Relaxed point defects in CsSe4Zr18S12 (Cmm2)

Each is one defect in a periodic cell, named by the atoms that it adds and removes. Nearby atoms may have rearranged, and its site needn't be the most stable one. Unless it was free, the lattice is the bulk crystal's, which may come from another functional.

One interstitial He atom (Cs2HeS24Se8Zr36), relaxed in r2SCAN with the lattice free:
71
Lattice="7.0094 0 0 7.0094 7.0381 0 -17.5236 -17.5953 29.4192" pbc="T T T"
Cs 7.007 0.01 0.025
He 7.007 3.529 0.038
Cs 10.512 3.529 0.025
Se 5.255 1.77 2.881
Se 8.759 1.77 2.881
Se 8.759 5.288 2.881
Se 12.265 5.288 2.881
Zr 3.502 0.01 4
Zr 7.007 0.01 4.038
Zr 7.007 3.529 4.007
Zr 10.512 3.529 4.038
Zr 1.751 -1.748 5.849
Zr 5.254 -1.748 5.849
Zr 5.254 1.769 5.849
Zr 8.76 1.769 5.849
Zr -0.002 -3.509 7.767
Zr 3.502 -3.509 7.763
Zr 3.502 0.01 7.768
Zr 7.007 0.01 7.763
S 1.75 -1.749 8.646
S 5.255 -1.749 8.646
S 5.255 1.77 8.646
S 8.759 1.77 8.646
Zr -3.507 -5.268 10.66
Zr -0.002 -5.269 10.66
Zr -0.002 -1.749 10.66
Zr 3.502 -1.749 10.66
S -1.755 -3.509 11.615
S 1.75 -3.509 11.615
S 1.75 0.01 11.615
S 5.255 0.01 11.615
Zr -3.507 -7.028 13.602
Zr -0.002 -7.028 13.602
Zr -0.002 -3.509 13.602
Zr 3.502 -3.509 13.602
S -1.755 -5.268 14.571
S 1.75 -5.268 14.571
S 1.75 -1.749 14.571
S 5.255 -1.749 14.571
Zr -7.012 -8.788 16.557
Zr -3.507 -8.787 16.557
Zr -3.507 -5.268 16.557
Zr -0.002 -5.268 16.557
S -5.26 -7.028 17.525
S -1.754 -7.028 17.525
S -1.755 -3.509 17.525
S 1.75 -3.509 17.525
Zr -7.012 -10.547 19.507
Zr -3.507 -10.547 19.506
Zr -3.507 -7.028 19.507
Zr -0.002 -7.028 19.506
S -5.259 -8.787 20.48
S -1.754 -8.787 20.48
S -1.754 -5.268 20.48
S 1.75 -5.268 20.48
Zr -10.516 -12.306 22.47
Zr -7.012 -12.307 22.47
Zr -7.012 -8.787 22.47
Zr -3.507 -8.788 22.47
S -8.761 -10.547 23.441
S -5.263 -10.547 23.441
S -5.257 -7.028 23.439
S -1.757 -7.028 23.439
Zr -10.516 -14.066 25.397
Zr -7.012 -14.066 25.372
Zr -7.012 -10.547 25.402
Zr -3.507 -10.547 25.372
Se -12.268 -15.825 26.612
Se -8.764 -15.825 26.612
Se -8.764 -12.307 26.612
Se -5.259 -12.307 26.612
